Relaxed structures: I4/mmm NbGa3(001) on P-6m2 WC(10-11)

4 cells of NbGa3(001) on 5 of WC(10-11), with [010] along [10-1-2]; the film is strained by +0.3% and −3.9% in the plane and +1.0% along its normal. The learned potential PET-MAD placed the film on the substrate, for up to three pairs of terminations. DFT then relaxed up to 6 Å on each side of the interface, with the rest of the substrate held and the rest of the film rigid, and the same atoms of each slab alone.

The interface (35 C, 36 Ga, 12 Nb and 35 W atoms), relaxed in r2SCAN+rVV10:
118
Lattice="0 7.5774 0 -7.2623 3.7887 0 0 0 38.4" pbc="T T F"
C -2.908 2.945 6.732
C -0.003 2.945 6.732
C -4.36 6.734 6.732
C -1.455 6.734 6.732
C -5.812 10.522 6.732
W -1.45 1.397 7.018
W -5.808 5.185 7.018
W -2.903 5.185 7.018
W -7.26 8.974 7.018
W -4.355 8.974 7.018
C -0.001 0.858 8.575
C -4.358 4.646 8.575
C -1.453 4.646 8.575
C -5.81 8.435 8.575
C -2.905 8.435 8.575
W -2.906 3.023 8.867
W -0.001 3.023 8.867
W -4.358 6.812 8.867
W -1.453 6.812 8.867
W -5.81 10.601 8.867
C -4.359 2.513 10.47
C -1.454 2.513 10.47
C -5.811 6.301 10.47
C -2.906 6.301 10.47
C -0.001 6.301 10.47
W 0 0.901 10.774
W -4.357 4.69 10.774
W -1.452 4.69 10.774
W -5.81 8.479 10.774
W -2.905 8.479 10.774
C -5.81 4.182 12.353
C -2.905 4.182 12.353
C 0 4.182 12.353
C -4.357 7.971 12.353
C -1.452 7.97 12.353
W -4.357 2.566 12.666
W -1.452 2.566 12.666
W -5.81 6.355 12.666
W -2.905 6.355 12.666
W 0 6.355 12.666
C -2.903 2.053 14.239
C -4.356 5.848 14.235
C -1.454 5.849 14.241
C -7.259 5.85 14.241
C -5.81 9.631 14.239
W -5.807 4.229 14.538
W -2.906 4.228 14.538
W -0.002 4.235 14.543
W -4.356 8.025 14.547
W -1.448 8.023 14.543
C -4.356 3.713 16.095
C -1.457 3.723 16.108
C -5.81 7.522 16.126
C -2.901 7.522 16.126
C -7.253 11.3 16.108
W -2.895 2.101 16.439
W -7.243 5.899 16.442
W -4.355 5.901 16.422
W -1.468 5.9 16.442
W -5.816 9.679 16.439
C -5.735 5.414 18.034
C -2.977 5.414 18.036
C -1.38 1.615 18.063
C -0.069 5.404 18.064
C -4.355 9.165 18.066
W -4.355 3.751 18.239
W -1.442 3.764 18.241
W -0.006 7.552 18.241
W -5.812 7.566 18.284
W -2.896 7.568 18.286
Nb -4.357 5.831 20.019
Nb -0.759 1.912 20.349
Nb -4.353 9.362 20.346
Nb -0.691 5.705 20.354
Ga -6.063 3.812 20.526
Ga -2.645 3.817 20.528
Ga -6.228 7.549 20.828
Ga -2.487 7.547 20.832
Ga -2.516 1.909 22.663
Ga -4.358 3.73 22.664
Ga -0.741 3.774 22.698
Ga -6.156 5.624 22.665
Ga -2.559 5.624 22.667
Ga -4.359 7.572 22.704
Ga -0.711 7.562 22.699
Ga -6.2 9.486 22.664
Nb -6.166 3.774 24.803
Nb -2.548 3.775 24.803
Nb -6.166 7.554 24.815
Nb -2.548 7.553 24.816
Ga -0.729 1.875 24.97
Ga -4.358 5.662 24.973
Ga -0.722 5.662 24.972
Ga -4.357 9.453 24.952
Ga -2.542 1.879 27.087
Ga -4.359 3.772 27.102
Ga -0.728 3.772 27.102
Ga -6.173 5.668 27.087
Ga -2.542 5.668 27.087
Ga -4.359 7.561 27.102
Ga -0.728 7.561 27.102
Ga -6.173 9.457 27.087
Nb -0.724 1.876 29.207
Nb -4.356 5.664 29.207
Nb -0.724 5.664 29.207
Nb -4.356 9.453 29.207
Ga -6.171 3.769 29.428
Ga -2.54 3.769 29.428
Ga -6.171 7.558 29.428
Ga -2.54 7.558 29.428
Ga -2.546 1.879 31.456
Ga -6.177 5.667 31.456
Ga -2.546 5.667 31.456
Ga -6.177 9.456 31.456
Ga -4.358 3.775 31.736
Ga -0.727 3.775 31.736
Ga -4.358 7.564 31.736
Ga -0.727 7.564 31.736

The strained slab of I4/mmm NbGa3(001) alone (36 Ga and 12 Nb atoms), relaxed in r2SCAN+rVV10:
48
Lattice="0 7.5774 0 -7.2623 3.7887 0 0 0 25.6" pbc="T T F"
Ga -6.175 3.651 7.036
Ga -2.547 3.652 7.037
Ga -6.179 7.44 7.032
Ga -2.543 7.439 7.034
Nb -0.73 1.758 7.55
Nb -0.73 5.546 7.549
Nb -4.361 9.333 7.55
Nb -4.361 5.548 7.55
Ga -2.546 1.759 9.625
Ga -4.362 3.652 9.615
Ga -0.729 3.652 9.61
Ga -6.176 5.546 9.625
Ga -2.546 5.547 9.625
Ga -4.361 7.441 9.614
Ga -0.732 7.441 9.61
Ga -6.176 9.336 9.625
Ga -0.73 1.757 11.807
Ga -4.361 5.546 11.812
Ga -0.73 5.545 11.806
Ga -4.361 9.334 11.812
Nb -6.176 3.651 11.887
Nb -2.546 3.651 11.887
Nb -6.177 7.44 11.886
Nb -2.546 7.44 11.886
Ga -2.546 1.759 14.085
Ga -4.363 3.652 14.1
Ga -0.732 3.652 14.1
Ga -6.177 5.548 14.085
Ga -2.546 5.548 14.085
Ga -4.363 7.441 14.1
Ga -0.732 7.441 14.1
Ga -6.177 9.337 14.085
Nb -0.729 1.756 16.204
Nb -4.36 5.544 16.204
Nb -0.729 5.544 16.204
Nb -4.36 9.333 16.204
Ga -6.176 3.649 16.426
Ga -2.545 3.649 16.426
Ga -6.176 7.438 16.426
Ga -2.545 7.438 16.426
Ga -2.55 1.759 18.453
Ga -6.181 5.547 18.453
Ga -2.55 5.547 18.453
Ga -6.181 9.336 18.453
Ga -4.362 3.655 18.733
Ga -0.731 3.655 18.733
Ga -4.362 7.444 18.733
Ga -0.731 7.444 18.733

The interface (35 C, 36 Ga, 12 Nb and 35 W atoms), relaxed in r2SCAN+rVV10:
118
Lattice="0 7.5774 0 -7.2623 3.7887 0 0 0 38.4" pbc="T T F"
C -2.908 2.945 6.697
C -0.003 2.945 6.697
C -4.36 6.734 6.697
C -1.455 6.734 6.697
C -5.812 10.522 6.697
W -1.45 1.397 6.984
W -5.808 5.185 6.984
W -2.903 5.185 6.984
W -7.26 8.974 6.984
W -4.355 8.974 6.984
C -0.001 0.858 8.54
C -4.358 4.646 8.54
C -1.453 4.646 8.54
C -5.81 8.435 8.54
C -2.905 8.435 8.54
W -2.906 3.023 8.832
W -0.001 3.023 8.832
W -4.358 6.812 8.832
W -1.453 6.812 8.832
W -5.81 10.601 8.832
C -4.359 2.513 10.435
C -1.454 2.513 10.435
C -5.811 6.301 10.435
C -2.906 6.301 10.435
C -0.001 6.301 10.435
W 0 0.901 10.739
W -4.357 4.69 10.739
W -1.452 4.69 10.739
W -5.81 8.479 10.739
W -2.905 8.479 10.739
C -5.81 4.182 12.318
C -2.905 4.182 12.318
C 0 4.182 12.318
C -4.357 7.971 12.318
C -1.452 7.97 12.318
W -4.357 2.566 12.632
W -1.452 2.566 12.632
W -5.81 6.355 12.632
W -2.905 6.355 12.632
W 0 6.355 12.632
C -2.903 2.061 14.2
C 0 2.061 14.2
C -4.354 5.85 14.205
C -1.451 5.851 14.215
C -5.812 9.64 14.205
W -5.811 4.234 14.507
W -2.902 4.239 14.504
W 0 4.239 14.504
W -4.353 8.022 14.506
W -1.451 8.018 14.515
C -4.359 3.741 16.066
C -1.45 3.748 16.067
C -5.804 7.529 16.064
C -2.899 7.524 16.1
C -0.005 7.525 16.102
W -2.903 2.104 16.384
W -7.26 5.892 16.383
W -4.349 5.904 16.412
W -5.815 9.694 16.412
W -1.451 5.913 16.456
C -1.453 1.614 17.929
C -5.794 5.408 17.919
C -4.372 9.192 17.916
C -2.906 5.404 17.976
C -7.256 9.196 17.973
W -1.45 3.712 18.216
W -4.302 3.766 18.214
W -5.867 7.556 18.208
W -7.213 3.845 18.301
W -2.947 7.631 18.297
Ga -3.29 5.602 20.224
Ga -6.909 9.384 20.216
Ga -3.261 2.012 20.275
Ga -6.932 5.809 20.27
Ga -1.466 7.572 20.53
Ga -5.234 3.791 20.599
Ga -4.967 7.569 20.606
Ga -1.473 3.79 20.776
Nb -1.475 1.89 22.705
Ga -6.923 3.79 22.705
Ga -3.298 3.789 22.712
Nb -5.116 5.686 22.692
Nb -1.471 5.689 22.663
Ga -6.911 7.575 22.713
Ga -3.286 7.575 22.706
Nb -5.095 9.475 22.674
Ga -3.29 1.893 24.906
Ga -5.112 3.781 24.909
Ga -1.473 3.782 24.918
Ga -6.916 5.682 24.905
Ga -3.293 5.672 24.91
Ga -5.096 7.572 24.911
Ga -1.472 7.57 24.91
Ga -6.916 9.461 24.911
Nb -6.919 3.783 27.061
Nb -3.288 3.783 27.061
Nb -6.919 7.572 27.061
Nb -3.288 7.572 27.061
Ga -1.472 1.888 27.213
Ga -5.103 5.676 27.213
Ga -1.472 5.676 27.213
Ga -5.103 9.465 27.213
Ga -3.287 1.891 29.342
Ga -6.918 5.679 29.342
Ga -3.287 5.679 29.342
Ga -6.918 9.468 29.342
Ga -5.102 3.783 29.363
Ga -1.471 3.783 29.363
Ga -5.102 7.572 29.363
Ga -1.471 7.572 29.363
Nb -1.47 1.889 31.398
Nb -5.101 5.677 31.398
Nb -1.47 5.677 31.398
Nb -5.101 9.466 31.398
Ga -6.914 3.78 31.774
Ga -3.283 3.78 31.774
Ga -6.914 7.569 31.774
Ga -3.283 7.568 31.774

The strained slab of I4/mmm NbGa3(001) alone (36 Ga and 12 Nb atoms), relaxed in r2SCAN+rVV10:
48
Lattice="0 7.5774 0 -7.2623 3.7887 0 0 0 25.6" pbc="T T F"
Ga -5.103 3.741 7.141
Ga -1.474 3.741 7.136
Ga -6.92 5.635 7.14
Ga -5.103 7.53 7.131
Ga -1.473 7.529 7.139
Ga -6.919 9.424 7.142
Ga -3.288 1.846 7.155
Ga -3.289 5.635 7.15
Ga -6.919 3.74 9.297
Ga -3.287 3.74 9.303
Ga -6.919 7.528 9.293
Ga -3.289 7.528 9.301
Nb -1.472 1.845 9.504
Nb -5.104 5.634 9.504
Nb -1.472 5.634 9.503
Nb -5.104 9.423 9.504
Ga -3.289 1.846 11.669
Ga -5.104 3.74 11.663
Ga -1.472 3.74 11.663
Ga -6.919 5.635 11.668
Ga -3.288 5.635 11.669
Ga -5.104 7.529 11.663
Ga -1.472 7.529 11.663
Ga -6.92 9.423 11.668
Nb -6.919 3.74 13.843
Nb -3.288 3.74 13.843
Nb -6.919 7.528 13.843
Nb -3.288 7.528 13.843
Ga -1.472 1.844 13.995
Ga -5.103 5.633 13.995
Ga -1.472 5.633 13.995
Ga -5.103 9.421 13.995
Ga -3.287 1.847 16.124
Ga -5.102 3.74 16.144
Ga -1.471 3.74 16.144
Ga -6.918 5.636 16.124
Ga -3.287 5.636 16.124
Ga -5.102 7.528 16.144
Ga -1.471 7.528 16.144
Ga -6.918 9.425 16.124
Nb -1.47 1.845 18.18
Nb -5.101 5.633 18.18
Nb -1.47 5.633 18.18
Nb -5.101 9.422 18.18
Ga -6.914 3.736 18.555
Ga -3.283 3.736 18.555
Ga -6.914 7.525 18.555
Ga -3.283 7.525 18.555
